Relaxed structures: amorphous SiO2/HfO2 with an oxide layer of 75% Yb and 25% Nd

Each slab has the added oxide between SiO2 below and HfO2 above. Learned potentials melted, quenched and relaxed it. DFT then relaxed only its middle, for up to 12 steps.

A slab (Hf24Nd2O108Si24Yb6), relaxed in r2SCAN:
164
Lattice="10.5 0 0 0 10.5 0 0 0 29" pbc="T T F"
O 0.076 7.246 5.04
O 2.615 6.814 5.216
O 3.907 4.44 5.621
O 7.717 6.801 5.569
O 5.443 2.107 5.707
O 1.752 9.341 5.682
O 6.523 4.466 5.758
Si 1.427 7.761 5.792
O 3.986 0.092 5.866
O 5.176 6.732 5.858
Si 3.738 6.014 6.049
Si 9.23 7.217 5.969
O 6.92 10.473 6.052
Si 5.208 3.607 6.184
O 9.103 8.836 6.155
Si 6.545 5.991 6.325
Si 5.449 0.635 6.386
Si 2.524 10.424 6.614
O 1.488 1.186 6.84
Si 8.323 10.082 6.823
O 9.348 0.839 7.025
O 9.539 5.99 7.013
O 10.342 3.313 7.054
O 1.266 7.563 7.408
Si 0.108 1.765 7.534
O 3.376 6.123 7.634
O 5.057 3.62 7.8
Si 10.142 4.735 7.834
O 5.37 0.556 8.005
O 6.45 5.825 7.976
O 2.964 9.984 8.133
O 7.96 9.428 8.249
O 1.083 5.178 8.445
Si 2.001 6.512 8.405
Si 5.653 4.68 8.863
Si 4.172 0.146 9.011
O 9.162 4.361 9.04
O 0.589 1.724 9.084
Si 6.909 9.618 9.593
O 2.385 7.33 9.705
O 3.407 1.276 9.821
O 5.212 9.573 9.76
O 4.406 4.942 9.943
O 6.787 4.264 10.021
Si 1.884 1.852 10.12
O 7.278 0.593 10.191
O 2.216 3.436 10.205
Si 8.381 4.185 10.407
O 7.323 8.363 10.543
Si 3.239 4.41 10.973
O 8.54 2.688 11.073
O 0.23 7.239 11.124
Si 1.869 7.197 11.227
O 1.362 1.219 11.461
Si 7.412 1.516 11.519
O 8.943 5.264 11.487
O 2.209 5.598 11.536
Si 7.064 7.877 12.087
Si 9.738 6.533 12.204
O 2.665 8.109 12.227
O 6.089 2.069 12.26
O 6.034 6.633 12.335
O 3.7 3.887 12.431
Yb 10.201 1.56 12.603
O 8.16 0.667 12.684
O 8.55 7.525 12.669
O 6.324 9.064 12.912
Nd 5.935 4.376 13.11
Yb 4.41 8.017 13.394
O 0.199 6.261 13.506
O 0.209 3.382 13.666
Yb 1.917 4.855 13.734
O 8.005 3.583 13.802
O 0.083 0.22 14.03
Yb 6.301 0.371 13.991
O 3.605 6.166 14.088
O 4.145 10.055 14.149
Si 9.378 3.656 14.626
O 4.882 1.572 15.412
O 5.411 4.351 15.378
Si 3.777 0.313 15.524
O 5.309 7.473 15.52
O 9.501 4.965 15.567
O 9.47 2.409 15.739
Nd 10.036 7.216 15.689
O 7.938 7.607 15.748
Hf 0.243 0.84 15.811
O 2.266 0.814 15.916
O 2.188 5.066 15.882
O 6.514 9.861 15.93
Hf 4.143 5.826 15.97
Si 6.573 8.249 16.23
O 10.02 9.64 16.557
O 4.047 9.843 16.81
Hf 5.326 2.973 16.852
O 7.147 2.802 17.516
Yb 8.918 4.112 17.509
O 3.94 4.173 17.611
O 3.46 6.704 17.683
O 0.485 6.448 17.753
O 0.514 3.702 17.907
O 7.627 5.689 17.863
O 6.352 8.227 17.921
O 0.453 1.074 18.006
O 4.365 1.495 18.029
Hf 1.997 4.993 18
Hf 5.589 10.178 18.227
O 7.574 0.328 18.325
Yb 2.392 10.381 18.258
Hf 9.482 10.093 18.5
O 8.947 8.275 19.019
O 0.887 9.114 19.036
O 4.07 9.201 19.24
Hf 7.494 6.852 19.313
Hf 7.37 2.077 19.541
Hf 0.481 2.432 19.545
O 9.059 3.191 19.477
Hf 0.258 7.303 19.544
Hf 3.962 7.285 19.521
O 2.259 3.655 19.643
Hf 3.962 2.587 19.718
O 5.772 3.316 19.693
O 2.152 6.329 19.922
O 2.295 1.1 19.998
O 5.637 6.36 20.006
O 5.734 0.717 20.05
O 9.386 0.811 20.099
O 9.233 6.047 20.096
O 0.467 2.095 21.694
O 3.958 2.095 21.693
O 7.464 2.09 21.691
O 0.47 7.342 21.674
O 3.953 7.343 21.676
O 7.464 7.337 21.672
O 0.466 4.813 21.886
O 3.965 4.814 21.887
O 7.465 4.808 21.877
O 0.468 10.067 21.876
O 3.964 10.067 21.876
O 7.465 10.063 21.87
Hf 2.216 0.686 22.174
Hf 5.716 0.68 22.169
Hf 9.217 0.68 22.169
Hf 2.215 5.93 22.165
Hf 5.716 5.925 22.16
Hf 9.215 5.924 22.16
Hf 0.465 3.343 23.281
Hf 3.965 3.344 23.28
Hf 7.465 3.341 23.277
Hf 0.467 8.59 23.261
Hf 3.964 8.592 23.262
Hf 7.466 8.589 23.256
O 5.716 2.045 23.646
O 9.215 2.043 23.649
O 2.214 7.298 23.64
O 5.714 7.296 23.627
O 9.217 7.293 23.628
O 2.214 2.048 23.656
O 2.215 4.492 23.699
O 5.718 4.49 23.699
O 9.212 4.488 23.698
O 2.216 9.74 23.693
O 5.718 9.736 23.688
O 9.214 9.733 23.686

A slab (Hf24Nd2O108Si24Yb6), relaxed in r2SCAN:
164
Lattice="10.5 0 0 0 10.5 0 0 0 29" pbc="T T F"
O 3.287 2.171 5.129
O 3.533 9.895 5.073
O 1.272 0.677 5.162
O 3.229 7.18 5.422
O 9.991 2.781 5.516
O 2.45 4.68 5.639
Si 2.821 0.724 5.676
O 5.011 3.895 5.816
O 9.232 0.253 5.865
Si 0.002 1.269 5.923
O 7.404 2.807 5.972
Si 3.462 3.5 6.036
Si 3.416 8.642 6.103
Si 2.376 6.126 6.334
Si 8.826 3.444 6.444
O 8.62 5.064 6.542
O 0.836 6.633 6.496
Si 6.089 3.212 6.82
O 1.993 8.897 6.899
O 4.726 8.61 7.037
O 7.237 9.408 6.99
O 6.768 6.92 7.236
Si 8.752 9.887 7.164
O 3.221 0.674 7.282
O 9.786 8.64 7.337
Si 0.744 7.982 7.426
O 0.48 1.343 7.482
O 5.498 1.942 7.642
O 3.233 3.182 7.635
Si 7.53 5.58 7.658
Si 6.188 8.374 7.654
O 3.021 6.167 7.849
O 6.457 4.384 7.871
O 9.069 2.975 7.986
Si 3.953 1.817 8.184
O 8.807 0.345 8.484
Si 9.789 1.639 8.543
O 8.287 5.936 9.045
O 1.183 7.581 8.967
Si 2.453 6.576 9.292
O 5.964 8.514 9.255
O 3.75 1.594 9.763
O 1.93 5.267 10.077
O 3.693 7.247 10.083
O 10.048 1.749 10.159
Si 4.835 8.35 10.412
Si 8.755 6.28 10.543
O 7.353 2.151 10.695
O 9.346 7.798 10.676
O 3.936 9.669 10.677
O 9.934 5.256 10.927
O 8.44 10.204 10.927
Si 8.641 1.302 11.01
Si 3.637 0.704 11.125
Si 0.986 5.334 11.403
O 7.495 6.232 11.573
Si 9.116 8.993 11.74
O 2.185 0.657 11.849
O 5.598 8.013 11.777
O 1.381 6.698 12.195
O 4.701 1.157 12.265
O 1.201 4.096 12.449
O 9.071 1.639 12.556
Yb 0.669 2.013 12.565
Si 6.87 7.371 12.57
O 10.381 9.522 12.589
Yb 6.747 2.554 12.686
O 5.106 3.801 12.824
Yb 1.823 8.715 12.843
O 7.997 8.526 12.853
O 7.708 4.015 13.859
O 6.326 6.817 13.954
O 6.653 0.68 14.082
Hf 5.24 5.146 14.136
O 9.649 5.973 14.14
O 3.721 9.309 14.11
Hf 4.733 0.513 14.154
Yb 1.23 5.633 14.276
O 3.486 6.045 14.269
O 0.438 1.354 14.534
O 1.291 7.848 14.607
Nd 8.873 0.065 14.761
Si 8.83 4.744 14.778
O 10.206 3.757 15.144
O 4.314 1.855 15.509
Yb 3.387 7.723 15.62
Si 0.142 2.313 15.879
O 5.115 4.382 15.906
O 8.051 5.186 16.112
O 9.329 9.031 16.334
O 1.6 6.144 16.372
O 9.346 1.548 16.529
Si 5.165 2.877 16.489
Hf 0.444 7.889 16.602
O 2.1 9.09 16.603
O 1.524 2.423 16.695
O 6.601 2.297 16.8
O 3.992 7.366 17.84
O 4.251 3.135 17.878
O 9.501 6.909 17.889
O 9.443 3.704 18.018
Hf 8.151 5.331 18.04
O 4.191 0.101 18.093
Nd 2.646 5.168 18.174
O 7.29 0.147 18.258
Hf 2.655 1.673 18.272
Hf 7.986 2.061 18.335
O 6.789 6.793 18.408
Yb 8.025 8.689 18.388
Hf 2.722 9.164 18.532
O 1.225 7.834 18.581
O 6.883 3.984 18.775
O 1.604 0.202 18.893
O 1.78 3.12 19.219
Hf 5.557 0.129 19.631
Hf 5.197 7.216 19.557
Hf 10.453 3.642 19.749
O 1.136 5.427 19.738
Hf 5.266 3.391 19.754
Hf 10.374 6.999 19.778
O 6.364 8.829 19.804
O 6.53 1.843 19.881
O 4.333 5.308 19.936
O 9.2 2.058 20.031
O 3.979 1.784 20.096
O 9.097 5.351 20.097
O 9.185 8.594 20.107
O 3.857 8.751 20.147
O 5.152 0.069 21.779
O 10.404 0.059 21.793
O 5.153 3.566 21.779
O 10.406 3.561 21.796
O 5.154 7.068 21.776
O 10.405 7.063 21.796
O 2.625 0.063 21.974
O 7.878 0.072 21.986
O 2.628 3.566 21.977
O 7.88 3.569 21.984
O 2.625 7.066 21.973
O 7.882 7.071 21.985
Hf 3.745 1.816 22.26
Hf 8.996 1.819 22.28
Hf 3.744 5.318 22.26
Hf 8.996 5.319 22.28
Hf 3.744 8.816 22.258
Hf 8.996 8.822 22.279
Hf 1.163 0.062 23.373
Hf 6.404 0.071 23.368
Hf 1.165 3.563 23.375
Hf 6.406 3.57 23.367
Hf 1.164 7.064 23.375
Hf 6.406 7.071 23.364
O 5.115 1.823 23.736
O 10.373 1.813 23.748
O 5.113 5.323 23.734
O 5.113 8.82 23.732
O 2.315 1.812 23.792
O 7.556 1.822 23.802
O 2.311 5.317 23.792
O 7.553 5.321 23.797
O 10.368 5.311 23.753
O 2.313 8.811 23.792
O 7.553 8.822 23.798
O 10.369 8.819 23.752

A slab (Hf24Nd2O108Si24Yb6), relaxed in r2SCAN:
164
Lattice="10.5 0 0 0 10.5 0 0 0 29" pbc="T T F"
O 6.418 1.572 5.209
O 6.151 4.342 5.235
O 4.098 6.416 5.21
O 1.29 6.825 5.254
O 8.534 3.008 5.382
O 9.166 7.465 5.354
O 7.341 9.453 5.516
O 0.769 2.7 5.781
Si 6.956 3.012 5.778
O 10.021 4.987 5.844
Si 5.498 5.743 5.842
O 6.619 6.899 5.786
O 4.811 10.078 5.774
Si 2.75 7.057 5.949
Si 6.309 0.128 5.968
Si 10.364 6.546 5.984
Si 7.791 7.989 6.069
O 2.642 0.963 6.239
Si 9.867 3.431 6.189
O 2.774 8.665 6.18
Si 3.431 10.082 6.603
Si 2.055 2.389 6.737
O 3.116 3.634 6.757
O 5.06 5.32 7.349
O 2.64 6.227 7.343
O 6.863 2.955 7.411
O 6.517 0.387 7.553
O 10.346 6.828 7.595
Si 3.524 4.917 7.702
O 8.091 8.083 7.676
O 9.66 3.035 7.764
O 3.594 10.123 8.209
O 1.585 2.335 8.295
Si 6.589 1.735 8.439
Si 9.029 7.041 8.515
O 8.13 5.674 8.689
Si 0.217 2.918 9.02
O 5.131 1.912 9.144
O 3.348 4.624 9.275
O 0.344 4.464 9.619
O 7.638 1.611 9.653
Si 3.595 9.702 9.743
O 5.82 4.702 9.876
Si 7.183 5.544 10.039
O 9.728 7.052 10.007
O 10.404 1.803 10.09
O 4.822 8.717 10.084
O 2.109 9.104 10.082
O 7.203 9.657 10.311
Si 4.354 4.555 10.536
O 6.795 7.05 10.542
Si 0.195 5.773 10.567
Si 4.749 1.72 10.691
O 1.622 6.546 10.729
O 3.684 0.48 10.803
Si 6.231 8.512 10.929
Si 7.452 0.642 10.962
O 7.964 4.711 11.166
Yb 0.054 0.164 11.291
O 4.17 3.095 11.265
Si 1.882 8.026 11.301
O 5.996 1.18 11.619
O 4.117 5.629 11.684
O 8.641 0.533 11.982
O 10.241 5.339 12.064
O 3.308 8.047 12.127
O 0.753 8.638 12.252
O 6.107 8.798 12.531
Si 8.736 4.913 12.583
O 1.096 1.055 12.738
Si 3.779 6.652 12.889
O 8.698 3.479 13.361
O 8.109 6.06 13.469
Nd 4.417 10.248 13.511
O 2.543 6.27 13.858
O 5.036 6.773 13.887
Yb 7.146 7.598 14.368
Yb 1.157 8.028 14.427
Hf 0.911 1.449 14.552
O 9.407 8.406 14.694
O 3.069 9.045 14.656
O 2.86 1.448 14.813
Si 9.045 2.964 14.864
O 9.145 1.301 14.953
O 0.154 3.299 15.057
O 0.786 10.175 15.522
O 5.025 0.585 15.649
O 5.415 4.023 15.562
Yb 4.026 5.751 15.585
Hf 9.158 9.88 15.894
Hf 4.194 2.495 16.011
O 8.12 3.651 15.98
O 2.871 4.018 15.994
O 7.219 9.376 15.977
O 6.457 6.523 16.125
O 1.727 7.23 16.36
Yb 2.839 10.126 16.471
Hf 6.695 4.319 17.163
Nd 1.017 3.905 17.278
Yb 6.177 0.089 17.469
O 3.149 1.564 17.556
O 10.488 2 17.606
O 4.577 8.933 17.579
O 9.801 8.887 17.569
O 5.532 2.519 17.708
O 4.658 5.731 17.686
O 10.31 5.787 17.848
Hf 6.045 7.366 17.885
Hf 0.85 7.583 18.051
O 8.123 0.577 18.239
O 1.987 9.383 18.346
O 7.301 5.946 18.501
O 8.029 3.625 18.642
O 7.044 8.837 18.778
O 2.647 3.821 19.012
Hf 9.294 2.047 19.083
Hf 4.043 2.281 19.224
Hf 9.04 5.385 19.322
O 2.385 7.046 19.285
Hf 8.884 9.315 19.313
Hf 3.674 5.469 19.403
Hf 3.59 8.909 19.371
O 4.663 0.304 19.66
O 10.257 3.829 19.828
O 4.922 7.321 19.777
O 9.91 7.442 19.777
O 10.1 0.314 19.9
O 5.032 3.938 19.877
O 3.708 2.098 21.445
O 8.957 2.097 21.448
O 3.708 5.6 21.445
O 8.957 5.598 21.447
O 3.708 9.098 21.445
O 8.958 9.096 21.447
O 0.985 2.095 21.647
O 6.237 2.097 21.643
O 0.986 5.594 21.645
O 6.237 5.596 21.642
O 0.986 9.095 21.644
O 6.236 9.097 21.641
Hf 5.125 0.348 21.929
Hf 10.375 0.343 21.932
Hf 5.125 3.847 21.928
Hf 10.373 3.844 21.933
Hf 5.124 7.347 21.927
Hf 10.373 7.344 21.932
Hf 2.461 2.094 23.032
Hf 7.71 2.095 23.032
Hf 2.461 5.594 23.032
Hf 7.71 5.596 23.032
Hf 2.462 9.093 23.031
Hf 7.709 9.096 23.031
O 3.758 0.346 23.401
O 9.007 0.345 23.405
O 3.756 3.846 23.4
O 9.006 3.847 23.406
O 3.757 7.347 23.403
O 9.007 7.347 23.407
O 1.316 0.343 23.457
O 6.565 0.347 23.454
O 1.316 3.844 23.46
O 6.565 3.848 23.456
O 1.317 7.344 23.457
O 6.566 7.347 23.454

A slab (Hf24Nd2O108Si24Yb6), relaxed in r2SCAN:
164
Lattice="10.5 0 0 0 10.5 0 0 0 29" pbc="T T F"
O 2.559 4.74 5.23
O 4.433 6.752 5.243
O 5.259 4.156 5.299
O 10.474 4.151 5.567
Si 4.066 5.213 5.677
O 2.59 8.597 5.676
O 5.133 9.379 5.739
O 5.955 1.586 5.784
O 7.864 3.404 5.977
O 10.284 9.016 5.954
Si 4.122 8.143 6.082
Si 6.244 3.152 6.164
Si 1.242 4.993 6.181
O 0.971 6.608 6.213
O 7.634 10.082 6.241
Si 6.064 0.06 6.398
Si 1.165 8.214 6.384
Si 9.262 3.897 6.641
Si 8.955 9.348 6.88
O 3.843 5.244 7.276
O 9.126 5.378 7.283
O 8.441 7.936 7.454
O 5.896 3.523 7.71
O 1.379 4.453 7.733
O 4.256 7.725 7.681
O 5.434 0.229 7.898
O 9.848 2.943 7.856
O 1.408 8.662 7.917
O 6.817 6.023 8.057
Si 8.358 6.497 8.133
O 9.446 10.3 8.094
Si 3.867 6.323 8.47
Si 0.545 3.571 8.83
Si 6.134 4.733 8.771
O 2.486 6.635 9.132
O 7.472 0.774 9.431
Si 1.84 8.111 9.382
Si 6.09 10.415 9.366
O 4.854 5.508 9.482
Si 8.96 0.171 9.585
O 8.465 6.844 9.741
O 1.404 2.576 9.791
O 6.52 8.862 9.767
O 10.249 4.565 9.903
O 6.857 4.032 10
O 2.759 9.126 10.204
O 9.863 1.23 10.368
O 0.697 7.558 10.412
O 5.103 0.57 10.466
O 8.953 9.342 10.503
Si 7.838 8.149 10.551
Si 0.639 1.886 11.088
Si 9.883 4.606 11.481
Si 6.92 3.817 11.578
O 2.44 5.671 11.65
Si 1.3 6.775 11.726
Si 5.429 1.368 11.885
O 6.829 2.226 11.857
O 8.331 4.546 11.932
O 0.033 3.172 12.001
O 4.156 2.293 12.133
O 7.576 7.795 12.094
O 1.371 1.02 12.197
O 10.428 5.936 12.267
Nd 3.084 9.816 12.259
O 5.941 4.566 12.65
Yb 3.597 4.262 12.722
O 5.534 0.132 12.912
O 1.486 7.953 12.854
O 4.403 8.217 13.381
Yb 6.633 8.976 13.636
O 2.001 3.687 14.013
Yb 10.231 7.647 14.108
Yb 0.218 2.588 14.202
Hf 7.259 5.261 14.219
O 9.073 4.057 14.342
O 3.877 5.59 14.373
O 8.808 9.324 14.436
Si 4.455 7.109 14.548
O 6.111 6.985 14.734
O 8.594 6.591 14.858
O 10.291 0.884 15.368
O 0.572 6.215 15.626
Yb 2.24 4.884 15.745
O 6.231 9.714 15.656
Si 9.611 9.986 15.717
O 7.197 1.769 15.8
O 4.498 1.523 15.902
O 3.739 7.597 15.908
O 0.332 8.811 15.91
Si 5.9 0.766 16.029
O 7.289 4.747 16.045
Hf 9.392 5.02 16.087
O 0.365 3.566 16.184
Nd 7.219 7.838 17.099
O 8.773 9.7 17.099
Hf 7.591 2.394 17.632
O 2.502 3.698 17.561
Hf 0.704 7.694 17.587
O 6.033 0.864 17.733
O 2.183 6.235 17.7
O 5.531 6.191 17.684
O 9.39 6.614 17.683
O 2.09 1.155 17.825
O 9.389 1.487 17.922
Yb 4.071 2.236 17.949
Hf 0.618 2.508 17.918
O 8.921 4.001 17.915
Hf 3.944 7.442 17.863
O 2.464 8.765 18.172
O 5.282 8.817 18.227
O 6.074 3.417 18.343
O 0.237 9.13 18.975
Hf 9.181 10.367 19.159
Hf 2.311 4.934 19.308
Hf 5.62 5.058 19.314
Hf 9.394 5.335 19.337
O 7.621 9.078 19.312
Hf 2.047 10.346 19.297
O 0.546 3.89 19.364
Hf 5.978 10.233 19.383
O 3.955 3.842 19.615
O 3.998 0.72 19.672
O 7.519 1.195 19.73
O 0.479 1.073 19.821
O 7.492 5.962 19.75
O 0.558 6.42 19.762
O 3.932 6.416 19.75
O 2.246 5.145 21.415
O 5.748 5.145 21.415
O 9.249 5.145 21.413
O 2.248 10.394 21.416
O 5.746 10.395 21.416
O 9.25 10.394 21.416
O 2.248 2.42 21.608
O 5.748 2.42 21.61
O 9.245 2.42 21.608
O 2.247 7.672 21.606
O 5.748 7.671 21.61
O 9.247 7.671 21.608
Hf 0.496 1.305 21.898
Hf 3.997 1.305 21.899
Hf 7.496 1.306 21.899
Hf 0.496 6.555 21.897
Hf 3.997 6.556 21.897
Hf 7.497 6.556 21.897
Hf 2.248 3.891 22.997
Hf 5.748 3.892 22.998
Hf 9.247 3.892 22.998
Hf 2.248 9.141 22.998
Hf 5.748 9.142 23
Hf 9.249 9.141 23
O 0.497 2.744 23.421
O 3.997 2.744 23.424
O 7.497 2.743 23.426
O 0.496 5.186 23.371
O 3.996 5.185 23.371
O 7.499 5.185 23.371
O 0.498 7.993 23.422
O 3.996 7.993 23.423
O 7.498 7.993 23.425
O 0.498 10.436 23.373
O 3.997 10.435 23.374
O 7.497 10.434 23.373

A slab (Hf24Nd2O108Si24Yb6), relaxed in r2SCAN:
164
Lattice="10.5 0 0 0 10.5 0 0 0 29" pbc="T T F"
O 8.712 0.802 5.178
O 3.571 0.845 5.345
O 0.924 1.578 5.293
O 3.072 6.178 5.334
O 9.361 3.34 5.42
O 2.744 3.464 5.434
O 8.337 8.736 5.62
O 6.132 10.405 5.576
O 0.664 5.128 5.741
Si 9.87 1.815 5.758
O 8.807 6.131 5.83
O 4.128 8.732 5.804
Si 2.43 1.911 5.862
Si 7.721 10.218 5.922
Si 2.249 4.91 5.982
Si 4.583 10.281 6.103
Si 9.651 4.77 6.164
Si 3.612 7.319 6.39
Si 8.448 7.494 6.66
O 4.711 6.505 7.269
O 9.931 1.533 7.362
O 7.008 7.413 7.354
O 2.352 7.602 7.4
O 2.51 1.845 7.489
O 7.852 10.403 7.534
O 2.392 4.998 7.607
O 4.439 0.126 7.706
O 9.295 4.494 7.737
O 9.434 7.773 7.938
O 7.606 2.42 8.03
O 6.715 4.896 8.118
Si 6.062 6.389 8.129
Si 8.604 1.15 8.215
Si 2.115 6.365 8.439
Si 3.667 1.329 8.508
Si 7.96 3.932 8.489
O 4.771 2.489 8.884
O 0.625 6.242 9.003
Si 9.928 7.272 9.403
O 3.109 6.526 9.691
O 5.71 6.874 9.687
O 8.851 0.818 9.772
O 3.604 0.828 10.082
O 8.266 3.904 10.061
O 8.689 6.714 10.241
Si 4.939 1.801 10.382
O 0.196 8.367 10.398
O 6.353 1.064 10.636
Si 4.371 6.713 10.627
Si 7.913 0.945 11.087
O 4.71 2.801 11.589
Si 8.732 3.748 11.573
O 4.628 5.405 11.554
O 2.322 4.047 11.658
O 4.225 7.961 11.669
O 1.232 6.38 11.79
O 10.245 4.141 11.905
Si 0.542 7.852 11.92
O 8.447 2.2 11.966
O 8.055 10.152 12.044
Si 3.874 4.074 12.111
Nd 7.694 7.326 12.178
Si 1.114 4.896 12.37
O 7.742 4.672 12.489
O 1.734 8.74 12.645
O 9.725 7.701 12.815
Si 3.327 8.438 12.993
O 3.89 9.822 13.593
O 3.936 3.99 13.686
Si 8.153 10.155 13.729
O 1.208 4.955 13.989
O 7.094 8.933 13.992
Si 7.481 4.649 14.128
O 3.404 7.214 14.096
O 9.68 10.137 14.15
O 7.113 6.213 14.287
O 7.337 0.885 14.457
O 6.301 3.786 14.827
O 8.772 3.949 14.837
Yb 5.469 10.201 14.894
O 2.108 2.273 15.23
Nd 0.978 0.011 15.285
Yb 5.286 6.623 15.293
Hf 3.869 3.161 15.431
Yb 0.351 3.525 15.419
Yb 1.884 6.589 15.635
O 4.986 1.575 15.935
Yb 7.554 2.42 15.915
O 4.929 8.532 15.915
O 9.835 1.673 16.056
O 4.026 5.08 16.101
O 0.657 8.251 16.215
O 0.427 5.379 16.492
O 5.927 6.551 17.547
O 3.426 3.162 17.725
O 5.959 3.273 17.718
O 3.109 6.838 17.652
O 0.729 10.413 17.686
O 6.042 10.37 17.711
O 0.642 3.201 17.813
O 8.587 3.295 17.773
O 8.723 10.236 17.787
O 3.418 10.379 17.818
O 8.943 6.776 17.873
Hf 9.973 8.614 17.856
Yb 4.724 8.555 17.98
Hf 4.788 1.442 18.105
Hf 9.998 1.496 18.117
Hf 9.922 4.922 18.135
Hf 4.737 4.959 18.088
O 0.938 8.376 19.187
Hf 2.095 3.219 19.285
Hf 7.378 6.776 19.273
Hf 7.356 10.216 19.305
Hf 2.105 10.27 19.288
Hf 7.276 3.276 19.373
O 0.97 5.17 19.369
Hf 2.186 6.818 19.393
O 6.288 8.448 19.453
O 0.986 1.504 19.59
O 6.209 1.525 19.583
O 6.213 5.043 19.556
O 3.491 5.012 19.717
O 8.726 1.541 19.751
O 3.481 1.555 19.768
O 8.705 4.995 19.802
O 3.408 8.525 19.813
O 8.768 8.549 19.752
O 2.333 3.268 21.421
O 7.587 3.287 21.421
O 2.338 6.758 21.427
O 7.59 6.786 21.419
O 2.332 10.281 21.43
O 7.584 10.275 21.428
O 4.861 3.277 21.608
O 10.109 3.28 21.622
O 4.863 6.774 21.61
O 10.117 6.78 21.619
O 4.856 10.279 21.624
O 10.111 10.277 21.635
Hf 3.74 1.529 21.911
Hf 8.998 1.53 21.913
Hf 3.741 5.024 21.905
Hf 8.997 5.032 21.906
Hf 3.749 8.523 21.908
Hf 8.997 8.527 21.918
Hf 1.081 3.276 23.01
Hf 6.326 3.282 23.001
Hf 1.081 6.772 23.012
Hf 6.331 6.777 23.001
Hf 1.082 10.275 23.018
Hf 6.329 10.279 23.009
O 2.371 1.529 23.387
O 5.178 1.535 23.434
O 7.617 1.536 23.375
O 10.43 1.53 23.443
O 2.371 5.015 23.381
O 5.176 5.028 23.43
O 7.618 5.036 23.372
O 10.428 5.03 23.439
O 2.373 8.519 23.375
O 5.182 8.525 23.433
O 7.621 8.528 23.384
O 10.432 8.522 23.448

A slab (Hf24Nd2O108Si24Yb6), relaxed in r2SCAN:
164
Lattice="10.5 0 0 0 10.5 0 0 0 29" pbc="T T F"
O 4.519 5.859 5.113
O 4.384 8.617 5.215
O 6.736 7.377 5.252
O 4.951 3.143 5.447
O 5.227 0.574 5.649
O 8.844 5.83 5.59
Si 5.155 7.275 5.636
O 8.979 3.137 5.789
O 2.621 10.382 5.902
O 0.638 4.596 6.046
Si 4.517 4.554 6.104
Si 4.161 9.939 6.121
Si 8.043 7.101 6.187
O 9.036 8.365 6.249
O 8.569 0.456 6.295
Si 9.541 4.578 6.306
O 1.422 2.11 6.357
Si 5.426 1.963 6.464
Si 8.461 1.982 6.811
O 3.075 4.313 6.797
Si 1.598 0.597 6.937
Si 1.624 3.633 6.911
O 6.899 2.22 7.03
Si 9.264 9.726 7.085
O 0.322 10.137 7.13
O 5.689 4.797 7.211
O 5.017 7.252 7.262
O 7.51 6.721 7.684
O 4.508 1.939 7.818
O 4.37 9.854 7.761
O 9.303 4.631 7.939
Si 6.006 6.187 7.983
O 9.339 2.092 8.192
O 2.257 0.732 8.416
O 1.1 3.578 8.464
Si 3.866 0.668 8.602
O 8.564 9.489 8.553
Si 10.008 3.449 8.824
O 5.708 6.134 9.551
Si 7.906 9.486 10.03
O 10.475 0.45 10.071
O 4.481 0.669 10.096
O 6.65 8.488 10.117
O 3.963 7.978 10.324
O 9.654 3.498 10.397
Si 5.518 7.385 10.582
O 1.204 8.482 10.636
O 7.673 0.38 10.757
O 9.199 8.808 11.047
Si 0.212 9.736 11.03
Si 2.729 8.475 11.211
Yb 9.274 1.564 11.45
O 2.814 10.03 11.614
Si 4.259 0.276 11.653
Yb 9.62 4.824 12.057
O 5.618 6.919 12.073
O 0.981 5.638 12.179
O 8.556 6.546 12.189
O 5.255 9.776 12.457
O 0.069 10.483 12.5
O 4.078 1.574 12.588
Si 8.975 8.009 12.572
O 2.671 7.662 12.666
Si 1.284 6.883 13.109
O 7.721 1.905 13.158
O 9.925 3.025 13.209
O 0.051 7.976 13.185
O 8.082 8.884 13.542
Yb 4.908 7.681 13.842
Yb 6.682 0.153 13.85
O 7.971 4.449 13.995
Si 8.562 2.901 14.098
Si 3.652 1.448 14.177
O 2.749 2.768 14.388
O 4.1 5.654 14.43
O 2.747 0.124 14.601
O 1.437 6.329 14.632
Yb 0.653 10.234 14.585
O 5.009 1.234 15.033
Hf 2.649 4.564 15.046
O 6.579 6.644 14.97
Si 7.679 5.492 15.219
O 5.974 9.235 15.238
O 8.488 0.15 15.462
O 9.065 6.305 15.504
O 8.617 2.6 15.678
O 3.867 7.817 15.887
O 0.357 1.289 15.951
O 0.331 8.656 16.037
Nd 7.915 8.5 16.142
Hf 0.369 6.634 16.363
Si 9.326 1.204 16.451
O 1.024 4.65 16.516
Yb 4.984 6.168 16.469
O 3.787 4.321 16.63
O 7.126 4.791 16.591
Nd 4.162 9.886 16.561
O 6.131 7.676 17.69
O 9.477 10.417 17.742
O 1.702 7.212 17.817
O 9.268 2.299 17.914
O 9.5 7.476 17.891
O 2.388 2.32 18.05
O 2.162 10.03 17.972
Hf 0.669 3.489 18.183
Hf 0.481 9.061 18.221
O 5.838 2.885 18.269
Hf 7.708 3.815 18.296
Hf 3.897 3.713 18.493
O 9.638 4.777 18.664
O 4.453 5.651 18.802
O 4.359 0.248 18.991
O 2.07 4.677 19.142
O 7.285 5.455 19.335
O 7.444 0.165 19.443
Hf 2.385 0.896 19.483
Hf 2.462 6.599 19.533
Hf 5.883 7.023 19.494
Hf 9.259 0.999 19.6
Hf 5.885 1.313 19.636
Hf 9.124 6.524 19.593
O 0.492 10.362 19.831
O 0.526 2.43 19.969
O 0.567 7.559 20.017
O 4.012 2.495 20.143
O 7.72 2.636 20.056
O 4.032 7.809 20.059
O 7.661 7.83 20.103
O 2.334 1.298 21.709
O 5.826 1.296 21.71
O 9.321 1.296 21.711
O 5.823 6.55 21.689
O 2.33 6.554 21.684
O 9.322 6.551 21.685
O 2.33 3.825 21.894
O 5.826 3.822 21.905
O 9.326 3.822 21.9
O 2.333 9.081 21.883
O 5.835 9.079 21.886
O 9.33 9.08 21.883
Hf 0.579 2.71 22.192
Hf 4.077 2.707 22.197
Hf 7.575 2.708 22.198
Hf 0.581 7.965 22.163
Hf 4.082 7.962 22.164
Hf 7.581 7.961 22.167
Hf 2.333 0.041 23.287
Hf 5.833 0.04 23.29
Hf 9.331 0.04 23.288
Hf 2.329 5.303 23.273
Hf 5.826 5.303 23.28
Hf 9.328 5.302 23.275
O 0.577 6.594 23.634
O 4.075 6.594 23.642
O 7.575 6.595 23.643
O 0.58 1.336 23.662
O 4.08 1.335 23.671
O 7.575 1.337 23.672
O 0.58 4.155 23.709
O 4.074 4.152 23.717
O 7.578 4.155 23.715
O 0.582 9.392 23.701
O 4.084 9.391 23.701
O 7.585 9.392 23.706
